Relaxed surfaces of Gd2ZnIr3 (R-3m)

Miller indices refer to the conventional cell with roughly a = 5.5 Å, c = 11.9 Å. A slab's termination, or an adsorbate's site, needn't be the most stable one. Unless it was free, the lattice is the bulk crystal's, which may come from another functional.

A (01-12) slab (12 Gd, 18 Ir and 6 Zn atoms, net moment 86.4 μB), relaxed in r2SCAN:
36
Lattice="5.1719 0 0 0 11.0326 0 0 0 26.672" pbc="T T F"
Zn 2.87 8.281 7.719
Ir 0.18 8.281 8.017
Gd 4.465 5.6 8.57
Gd 4.48 10.953 8.574
Ir 1.844 6.877 9.606
Ir 1.85 9.668 9.621
Ir 1.895 1.484 9.655
Ir 1.875 4.025 9.651
Gd 4.566 2.76 10.52
Gd 4.414 8.277 10.568
Ir 3.343 0.035 11.378
Zn 0.714 5.498 11.435
Ir 3.328 5.484 11.374
Zn 0.726 0.02 11.455
Gd 2.097 2.759 12.417
Gd 2.008 8.272 12.43
Ir 4.794 1.41 13.332
Ir 4.769 4.137 13.336
Ir 4.743 6.864 13.341
Ir 4.769 9.653 13.336
Gd 2.357 0.002 14.242
Gd 2.268 5.515 14.255
Zn 3.651 2.777 15.237
Zn 3.639 8.255 15.217
Ir 1.037 2.79 15.299
Ir 1.022 8.239 15.294
Gd 5.123 11.03 16.104
Gd 4.971 5.515 16.152
Ir 2.49 4.249 17.021
Ir 2.47 6.79 17.017
Ir 2.521 1.397 17.066
Ir 2.516 9.639 17.051
Gd 5.072 2.675 18.102
Gd 5.057 8.354 18.098
Ir 4.185 11.026 18.655
Zn 1.495 11.026 18.953

A (01-12) slab (6 Gd, 9 Ir and 3 Zn atoms, net moment 42.9 μB), relaxed in r2SCAN with the first 6 atoms held:
18
Lattice="5.1719 0 0 0 5.5163 0 0 0 25.7194" pbc="T T F"
Gd 2.079 2.758 11.454
Ir 4.769 1.379 12.383
Ir 4.769 4.137 12.383
Gd 2.286 0 13.313
Ir 1.068 2.758 14.265
Zn 3.654 2.758 14.265
Gd 4.679 0 7.748
Ir 1.83 1.488 8.687
Ir 1.83 4.028 8.687
Gd 4.538 2.758 9.643
Ir 3.358 0 10.347
Zn 0.741 0 10.511
Gd 5.079 0 15.216
Ir 2.488 1.399 16.108
Ir 2.488 4.117 16.108
Gd 5.077 2.758 17.258
Ir 4.09 0 17.721
Zn 1.417 0 17.991

A (0001) slab (12 Gd, 18 Ir and 6 Zn atoms, net moment 85.6 μB), relaxed in r2SCAN:
36
Lattice="5.5163 0 0 0 9.5545 0 0 0 27.6049" pbc="T T F"
Zn 0 9.513 7.772
Gd 2.758 1.437 8.219
Gd 0 6.326 8.328
Ir 0 1.666 9.66
Ir 1.452 3.954 9.707
Ir 4.065 3.954 9.707
Ir 1.419 8.695 9.712
Ir 4.097 8.695 9.712
Ir 2.758 6.314 9.764
Gd 2.758 1.586 11.286
Gd 0 6.365 11.342
Zn 0 3.197 11.723
Zn 2.758 7.95 11.777
Gd 0 0.012 12.187
Gd 2.758 4.774 12.276
Ir 2.758 0 13.802
Ir 1.379 2.386 13.776
Ir 4.137 2.386 13.776
Ir 0 4.777 13.802
Ir 1.379 7.169 13.828
Ir 4.137 7.169 13.828
Gd 2.758 4.78 15.329
Gd 0 9.542 15.418
Zn 2.758 1.605 15.828
Zn 0 6.357 15.882
Gd 0 3.189 16.263
Gd 2.758 7.969 16.319
Ir 2.758 3.24 17.841
Ir 1.419 0.86 17.893
Ir 4.097 0.86 17.893
Ir 1.452 5.601 17.898
Ir 4.065 5.601 17.898
Ir 0 7.888 17.945
Gd 0 3.228 19.277
Gd 2.758 8.117 19.386
Zn 0 0.042 19.833

A (10-11) slab (12 Gd, 18 Ir and 6 Zn atoms, net moment 86.8 μB), relaxed in r2SCAN with the first 16 atoms held:
36
Lattice="5.1719 0 0 -0.7117 9.3328 0 0 0 28.7287" pbc="T T F"
Gd 0.655 3.674 12.14
Gd 2.885 8.34 12.14
Ir 3.345 2.109 12.703
Ir 0.403 6.775 12.703
Gd 0.863 0.544 13.266
Gd 3.093 5.21 13.266
Ir 3.345 0.479 14.927
Ir 1.874 2.812 14.927
Zn 4.46 2.812 14.927
Ir 0.403 5.145 14.927
Zn 1.518 7.478 14.927
Ir 4.104 7.478 14.927
Gd 0.655 0.413 16.589
Gd 2.885 5.08 16.589
Ir 0.403 3.515 17.152
Ir 2.633 8.181 17.152
Gd 3.471 2.133 7.753
Ir 1.017 0.924 8.338
Ir 3.328 4.941 8.276
Gd 0.814 4.019 8.713
Gd 2.684 8.11 8.757
Zn 4.462 6.089 10.44
Ir 4.745 1.333 10.479
Zn 2.191 1.407 10.512
Ir 0.299 8.426 10.453
Ir 3.332 3.738 10.584
Ir 1.884 6.038 10.553
Gd 3.081 1.959 17.629
Gd 0.17 6.605 17.998
Ir 3.946 4.141 19.249
Ir 2.694 6.48 19.169
Ir 1.293 9.088 19.266
Ir 0.438 1.858 19.36
Zn 1.412 4.223 19.498
Zn 3.853 8.859 19.483
Gd 3.096 1.924 20.844

A (11-23) slab (20 Gd, 30 Ir and 10 Zn atoms, net moment 143.9 μB), relaxed in r2SCAN:
60
Lattice="9.3599 0 0 2.4645 10.0459 0 0 0 26.8006" pbc="T T F"
Ir 3.362 5.532 8.107
Gd 8.023 4.061 8.478
Gd 9.286 8.917 8.499
Zn 4.554 1.175 8.824
Zn 5.73 6.238 8.778
Ir 9.213 1.097 8.934
Ir 10.394 6.092 8.899
Gd 3.36 8.207 8.854
Gd 1.947 3.102 9
Ir 5.079 3.764 9.009
Ir 6.364 8.828 9.061
Ir 6.788 1.773 9.922
Ir 7.92 6.762 9.939
Gd 2.075 0.33 10.859
Gd 3.312 5.419 10.875
Ir 9.543 4.847 11.043
Ir 4.272 2.395 11.1
Zn 8.961 2.373 11.141
Zn 10.184 7.394 11.1
Ir 10.728 9.875 11.054
Ir 5.553 7.405 11.169
Gd 6.495 4.456 11.404
Gd 7.716 9.511 11.42
Ir 1.862 2.989 12.192
Ir 3.085 8.029 12.223
Gd 6.605 1.616 13.133
Gd 7.845 6.631 13.123
Ir 3.474 1.078 13.4
Zn 4.1 3.581 13.38
Ir 8.773 3.595 13.415
Ir 4.706 6.101 13.4
Zn 5.313 8.62 13.421
Ir 9.999 8.606 13.386
Gd 0.343 0.539 13.667
Gd 1.568 5.571 13.677
Ir 6.327 4.172 14.578
Ir 7.551 9.212 14.608
Gd 1.696 2.69 15.381
Gd 2.917 7.745 15.397
Ir 3.86 4.796 15.631
Ir 8.044 2.326 15.746
Zn 8.588 4.807 15.7
Ir 5.14 9.806 15.701
Zn 9.811 9.828 15.66
Ir 9.23 7.354 15.757
Gd 4.873 1.826 15.942
Gd 6.1 6.782 15.926
Ir 0.16 0.382 16.878
Ir 1.492 5.439 16.862
Ir 3.048 3.373 17.74
Ir 4.333 8.437 17.791
Gd 7.466 9.099 17.8
Ir 7.094 1.058 17.867
Gd 6.053 3.994 17.947
Ir 8.378 6.109 17.902
Zn 2.394 0.98 17.977
Zn 3.683 5.963 18.022
Gd 9.486 3.284 18.302
Gd 10.749 8.14 18.323
Ir 6.051 6.669 18.693

A (01-15) slab (20 Gd, 30 Ir and 10 Zn atoms, net moment 142.7 μB), relaxed in r2SCAN:
60
Lattice="9.3599 0 0 -3.251 10.5427 0 0 0 26.2624" pbc="T T F"
Ir 1.735 3.42 8.082
Gd 6.653 2.019 8.41
Gd 4.902 7.301 8.462
Zn 4.02 4.135 8.741
Gd 3.025 0.973 8.845
Gd 1.388 6.16 8.834
Zn 2.429 9.395 8.766
Ir 0.077 1.526 8.943
Ir -0.71 4.032 8.938
Ir -1.522 6.859 8.957
Ir -2.271 9.3 8.959
Ir 6.273 4.856 9.74
Ir 4.697 10.062 9.827
Gd 0.001 8.662 10.719
Ir 5.506 0.333 10.829
Gd 1.703 3.406 10.786
Ir 4.802 2.854 10.87
Ir 3.916 5.608 10.9
Ir 3.082 8.083 10.861
Zn 0.832 0.259 11
Zn -0.823 5.514 10.986
Gd 7.869 2.423 11.281
Gd 6.223 7.691 11.297
Ir 3.121 0.953 11.947
Ir 1.459 6.228 11.957
Gd 6.023 4.745 12.772
Gd 4.399 10.011 12.787
Zn 5.343 1.63 13.119
Ir -0.17 4.277 13.131
Ir -0.961 6.936 13.106
Zn 3.677 6.923 13.144
Ir -1.796 9.548 13.131
Ir 0.62 1.618 13.157
Gd 2.996 3.809 13.49
Gd 1.369 9.086 13.475
Ir 7.56 2.326 14.305
Ir 5.898 7.601 14.316
Gd 2.796 0.863 14.966
Gd 1.15 6.131 14.981
Zn 0.482 3.04 15.276
Zn -1.173 8.295 15.263
Ir 5.937 0.471 15.401
Ir 5.103 2.945 15.362
Ir 4.217 5.7 15.392
Ir 3.513 8.221 15.433
Gd 7.316 5.148 15.477
Gd 5.767 10.435 15.543
Ir 1.071 9.034 16.435
Ir 2.746 3.698 16.523
Ir 1.181 1.695 17.305
Ir 0.369 4.522 17.324
Ir -0.418 7.027 17.32
Ir -1.32 9.796 17.303
Gd 7.631 2.394 17.429
Gd 5.994 7.581 17.417
Zn 4.999 4.418 17.521
Zn 3.339 9.701 17.497
Gd 4.118 1.253 17.8
Gd 2.366 6.535 17.852
Ir 7.284 5.134 18.18

A (20-25) slab (28 Gd, 42 Ir and 14 Zn atoms, net moment 201.8 μB), relaxed in r2SCAN:
84
Lattice="5.5163 0 0 0 22.7873 0 0 0 27.3401" pbc="T T F"
Zn 0 0.255 7.673
Gd 0 4.953 8.078
Gd 2.758 16.419 8.09
Ir 0 7.75 8.612
Ir 2.758 19.176 8.611
Ir 1.435 2.067 8.791
Ir 4.081 2.067 8.791
Ir 1.373 13.366 8.877
Ir 4.144 13.366 8.877
Gd 0 10.561 9.066
Gd 2.758 21.976 9.078
Gd 2.758 8.362 9.259
Gd 0 19.821 9.253
Zn 2.758 4.104 9.394
Zn 0 15.428 9.41
Ir 2.758 11.555 10.133
Ir 0 0.216 10.178
Ir 1.381 17.391 10.322
Ir 4.135 17.391 10.322
Ir 1.359 5.991 10.352
Ir 4.157 5.991 10.352
Gd 0 3.277 10.927
Gd 2.758 14.717 10.953
Zn 0 8.041 11.121
Zn 2.758 19.431 11.12
Gd 0 12.808 11.333
Gd 2.758 1.406 11.355
Ir 1.399 10.029 11.837
Ir 4.117 10.029 11.837
Ir 1.358 21.417 11.85
Ir 4.158 21.417 11.85
Ir 2.758 4.407 12.033
Ir 0 15.833 12.041
Gd 2.758 7.342 12.593
Gd 0 18.742 12.59
Zn 0 0.66 12.748
Zn 2.758 12.06 12.762
Gd 0 5.521 13.125
Gd 2.758 16.936 13.114
Ir 1.369 2.703 13.671
Ir 4.147 2.703 13.671
Ir 0 8.4 13.67
Ir 1.369 14.097 13.669
Ir 4.147 14.097 13.669
Ir 2.758 19.794 13.67
Gd 0 11.279 14.215
Gd 2.758 22.651 14.226
Zn 2.758 4.739 14.578
Zn 0 16.14 14.592
Gd 2.758 9.457 14.747
Gd 0 20.845 14.75
Ir 0 0.967 15.299
Ir 2.758 12.392 15.307
Ir 1.399 6.771 15.503
Ir 4.117 6.771 15.503
Ir 1.358 18.17 15.49
Ir 4.158 18.17 15.49
Gd 0 3.992 16.007
Gd 2.758 15.393 15.985
Zn 0 8.759 16.219
Zn 2.758 20.156 16.22
Gd 2.758 2.083 16.387
Gd 0 13.523 16.413
Ir 1.359 10.809 16.988
Ir 4.157 10.809 16.988
Ir 1.381 22.196 17.018
Ir 4.135 22.196 17.018
Ir 2.758 5.244 17.207
Ir 0 16.584 17.162
Zn 0 1.372 17.93
Zn 2.758 12.696 17.946
Gd 2.758 8.438 18.081
Gd 0 19.766 18.087
Gd 0 6.239 18.274
Gd 2.758 17.611 18.263
Ir 1.373 3.434 18.463
Ir 4.144 3.434 18.463
Ir 1.435 14.733 18.549
Ir 4.081 14.733 18.549
Ir 0 9.05 18.728
Ir 2.758 20.411 18.729
Gd 2.758 0.381 19.25
Gd 0 11.846 19.262
Zn 0 16.545 19.667

A (12-32) slab (24 Gd, 36 Ir and 12 Zn atoms, net moment 171.9 μB), relaxed in r2SCAN:
72
Lattice="9.3599 0 0 2.0713 13.2509 0 0 0 25.7699" pbc="T T F"
Zn 11.425 13.227 7.779
Ir 1.351 7.111 7.979
Gd 7.145 2.373 8.237
Gd 3.449 8.953 8.159
Ir 0.704 2.141 8.785
Ir 3.527 5.785 8.832
Ir 6.493 8.815 8.818
Gd 9.424 9.433 8.812
Gd 3.598 2.821 8.944
Ir 9.289 12.428 8.881
Zn 1.248 4.728 9.347
Gd 8.029 6.447 9.337
Zn 6.996 11.373 9.34
Ir 2.226 11.281 9.432
Ir 5.73 4.688 9.452
Gd 4.469 13.141 9.671
Ir 5.416 0.545 10.089
Ir 8.398 3.784 10.324
Ir 4.802 10.37 10.345
Ir 1.877 7.114 10.46
Gd 8.65 0.813 10.815
Gd 5.038 7.41 10.764
Zn 6.096 2.803 11.111
Ir 1.437 2.9 11.247
Zn 2.521 9.436 11.202
Ir 7.217 9.476 11.204
Gd 9.337 11.41 11.616
Gd 3.572 4.818 11.66
Ir 3.828 1.832 11.947
Ir 6.726 5.182 11.94
Ir 9.581 8.501 11.977
Ir 3.123 11.805 11.96
Gd 9.761 5.554 12.345
Gd 6.164 12.172 12.392
Ir 6.259 0.865 12.77
Zn 1.619 0.9 12.905
Zn 7.348 7.514 12.865
Ir 2.708 7.549 13
Gd 8.566 2.86 13.424
Gd 4.874 9.492 13.378
Ir 2.24 3.231 13.83
Ir 5.138 6.582 13.823
Ir 7.915 9.86 13.81
Ir 10.817 13.164 13.793
Gd 5.395 3.595 14.11
Gd 1.701 10.255 14.154
Ir 7.529 5.513 14.523
Ir 3.82 12.189 14.566
Zn 8.517 12.229 14.568
Zn 2.87 5.611 14.659
Gd 3.929 1.004 15.006
Gd 9.677 7.601 14.955
Ir 7.09 1.3 15.309
Ir 9.928 4.63 15.446
Ir 6.236 11.294 15.425
Ir 3.55 7.869 15.681
Gd 6.569 8.524 16.099
Ir 3.236 3.726 16.318
Ir 8.812 10.383 16.338
Gd 0.937 1.967 16.433
Zn 7.719 3.686 16.423
Zn 4.041 10.292 16.43
Gd 5.369 5.592 16.826
Ir 5.439 2.628 16.938
Ir 1.748 9.237 16.889
Ir 8.263 6.272 16.985
Gd 10.974 12.231 16.958
Ir 4.545 12.849 16.952
Gd 1.821 6.041 17.533
Gd 7.589 12.712 17.611
Ir 7.616 1.302 17.791
Zn 8.973 8.438 17.991

A (10-17) slab (28 Gd, 42 Ir and 14 Zn atoms, net moment 199 μB), relaxed in r2SCAN:
84
Lattice="11.0326 0 0 -2.7581 11.8684 0 0 0 26.8617" pbc="T T F"
Ir 8.268 2.051 7.949
Gd -0.024 8.768 7.991
Gd 5.519 8.897 7.986
Zn -0.025 5.697 8.517
Zn 5.545 5.728 8.511
Ir 4.183 11.537 8.74
Ir 6.855 11.55 8.741
Ir -1.344 11.544 8.791
Ir 1.341 11.53 8.791
Gd -0.117 2.387 8.929
Gd 5.633 2.388 8.927
Gd 8.272 4.519 9.337
Gd 2.763 4.806 9.323
Ir 2.762 9.452 9.32
Ir 8.265 9.466 9.327
Ir -1.409 7.277 10.026
Ir 1.387 7.264 10.035
Ir 4.138 7.272 10.044
Ir 6.91 7.295 10.032
Zn 2.761 1.394 10.079
Zn 8.272 1.269 10.276
Ir -0.007 4.897 10.905
Ir 5.525 4.904 10.9
Gd -0.007 10.033 10.863
Gd 5.521 10.052 10.886
Gd 5.48 0.047 11.295
Gd 0.035 0.055 11.306
Ir 1.404 2.809 11.71
Ir 4.116 2.809 11.707
Zn 2.761 8.677 11.744
Ir 6.902 2.784 11.791
Ir 9.643 2.784 11.793
Zn 8.271 8.679 11.771
Gd 8.27 5.494 12.347
Gd 2.761 5.485 12.361
Ir 2.749 0.598 12.698
Ir 8.285 0.567 12.737
Gd -0.008 7.267 12.661
Gd 5.523 7.277 12.672
Zn 0 4.197 13.431
Zn 5.516 4.197 13.431
Ir -1.379 10.132 13.431
Ir 1.374 10.132 13.413
Ir 4.137 10.132 13.431
Ir 6.9 10.131 13.449
Ir 2.748 7.828 14.125
Gd 0.008 1.128 14.201
Gd 5.509 1.118 14.19
Ir 8.284 7.796 14.164
Gd 2.762 2.9 14.515
Gd 8.271 2.91 14.5
Ir 1.389 5.61 15.068
Ir 4.131 5.611 15.07
Zn 0.004 11.584 15.09
Zn 5.514 11.586 15.118
Ir 6.916 5.585 15.155
Ir 9.628 5.586 15.151
Gd -0.035 8.34 15.556
Gd 5.553 8.348 15.567
Ir 0.007 3.498 15.957
Ir 5.508 3.491 15.962
Gd 2.753 10.211 15.976
Gd 8.282 10.23 15.999
Zn 2.76 7.126 16.586
Ir 1.409 1.117 16.836
Ir 4.122 1.1 16.83
Ir 6.895 1.123 16.818
Ir 9.645 1.131 16.827
Zn 8.272 7 16.783
Gd 8.27 3.589 17.538
Gd 2.761 3.876 17.524
Ir 0.009 10.798 17.535
Ir 5.513 10.811 17.542
Gd 0.117 6.007 17.933
Gd 5.399 6.007 17.935
Ir -1.414 8.719 18.071
Ir 1.42 8.713 18.12
Ir 4.092 8.726 18.122
Ir 6.933 8.733 18.071
Zn 0.025 2.698 18.345
Zn 5.487 2.667 18.351
Ir 2.764 6.343 18.912
Gd 2.756 11.366 18.876
Gd 8.299 11.495 18.871

A (21-31) slab (24 Gd, 36 Ir and 12 Zn atoms, net moment 172.6 μB), relaxed in r2SCAN:
72
Lattice="5.1719 0 0 -2.1351 23.248 0 0 0 26.0975" pbc="T T F"
Ir 3.27 5.174 8.055
Gd -0.011 11.575 8.132
Gd 3.576 0.028 8.163
Zn 2.076 2.904 8.539
Zn 3.727 14.533 8.571
Ir 0.481 8.626 8.72
Ir 1.903 20.197 8.74
Ir 4.642 2.872 8.845
Ir 1.11 14.403 8.896
Gd 0.652 5.647 9
Gd 2.078 17.283 9.11
Gd 3.133 7.762 9.354
Gd -0.612 19.457 9.449
Ir 1.014 0.863 9.526
Ir 2.656 12.433 9.505
Ir -0.347 16.226 10.154
Zn 1.623 10.281 10.383
Zn 3.055 21.96 10.404
Ir 3.261 4.431 10.512
Ir 4.218 10.315 10.486
Ir 0.477 21.971 10.487
Gd -0.013 13.026 11.131
Gd 3.556 1.452 11.167
Ir 0.457 8.125 11.275
Ir 1.922 19.83 11.316
Gd 0.807 3.301 11.541
Gd 2.402 14.933 11.489
Ir 3.36 17.638 12.032
Zn 0.771 17.656 12.007
Ir 1.825 6.006 12.116
Zn 4.41 6.007 12.128
Ir 1.124 0.249 12.184
Ir 2.681 11.821 12.157
Gd 2.889 8.721 12.744
Gd -0.775 20.347 12.759
Ir -0.289 15.492 12.907
Ir 3.326 3.83 13.19
Gd 1.677 22.223 13.339
Gd 0.148 10.6 13.354
Ir 0.356 7.501 13.94
Ir 1.913 19.072 13.914
Ir 1.212 13.315 13.981
Zn 3.799 13.314 13.969
Zn 2.266 1.665 14.091
Ir 4.849 1.683 14.066
Gd 0.635 4.389 14.608
Gd 2.229 16.02 14.557
Ir 2.58 11.196 14.823
Ir -1.021 22.739 14.782
Gd -0.519 17.869 14.931
Gd 3.05 6.296 14.967
Ir 3.991 9.006 15.611
Ir -0.225 14.891 15.585
Ir 0.425 20.598 15.611
Zn 1.414 9.04 15.714
Zn 3.019 20.609 15.694
Ir 3.384 3.096 15.944
Ir 0.381 6.888 16.593
Ir 2.023 18.458 16.572
Gd 1.513 23.112 16.648
Gd -0.096 11.559 16.743
Gd 0.959 2.039 16.987
Gd 2.385 13.675 17.097
Ir 1.927 4.918 17.202
Ir 3.566 16.449 17.253
Ir 2.555 10.696 17.377
Ir -1.002 22.373 17.358
Zn 4.482 4.788 17.526
Zn 0.961 16.417 17.559
Gd -0.54 19.294 17.934
Gd 3.048 7.746 17.965
Ir -0.233 14.148 18.043

A (02-21) slab (20 Gd, 30 Ir and 10 Zn atoms, net moment 145 μB), relaxed in r2SCAN:
60
Lattice="8.7501 0 0 3.4776 10.4701 0 0 0 27.1014" pbc="T T F"
Zn 3.489 10.468 7.778
Gd 7.595 9.221 8.515
Gd 5.931 3.764 8.564
Ir 6.693 0.746 8.928
Gd 9.109 2.898 8.876
Ir 2.15 0.692 9.025
Ir 8.415 5.791 8.977
Gd 10.704 7.978 8.955
Ir 4.749 8.632 9.03
Ir 3.129 3.454 9.094
Ir 3.9 5.887 9.092
Zn 6.154 6.681 9.919
Zn 4.395 1.457 9.992
Gd 8.585 0.074 10.891
Gd 10.359 5.269 10.933
Ir 8.285 7.44 11.124
Ir 9.123 10.016 11.133
Ir 2.181 2.181 11.243
Ir 6.535 2.214 11.207
Ir 7.401 4.809 11.22
Ir 3.934 7.423 11.244
Gd 6.206 9.56 11.544
Gd 4.505 4.333 11.556
Zn 10.479 8.144 12.33
Zn 8.743 2.914 12.359
Gd 6.011 6.727 13.244
Gd 4.271 1.488 13.251
Ir 3.917 8.873 13.548
Ir 8.289 8.859 13.512
Ir 1.318 1.015 13.551
Ir 2.197 3.628 13.554
Ir 6.575 3.642 13.589
Ir 3.057 6.25 13.551
Gd 7.115 0.543 13.85
Gd 8.853 5.773 13.858
Zn 6.121 9.587 14.743
Zn 4.385 4.357 14.772
Gd 10.359 8.168 15.546
Gd 8.658 2.941 15.558
Ir 2.18 5.077 15.857
Ir 7.462 7.692 15.882
Ir 3.933 10.32 15.858
Ir 8.329 10.287 15.895
Ir 5.741 2.484 15.968
Ir 6.579 5.06 15.978
Gd 2.802 1.956 16.211
Gd 4.505 7.232 16.169
Zn 6.991 0.573 17.109
Zn 8.71 5.819 17.182
Ir 2.214 6.614 18.009
Ir 11.735 9.047 18.008
Ir 0.486 1.339 18.076
Ir 1.365 3.869 18.071
Gd 4.16 4.523 18.146
Ir 6.449 6.71 18.125
Ir 4.693 1.285 18.173
Gd 5.755 9.603 18.226
Gd 8.933 8.737 18.538
Gd 7.269 3.28 18.586
Zn 2.624 2.032 19.323
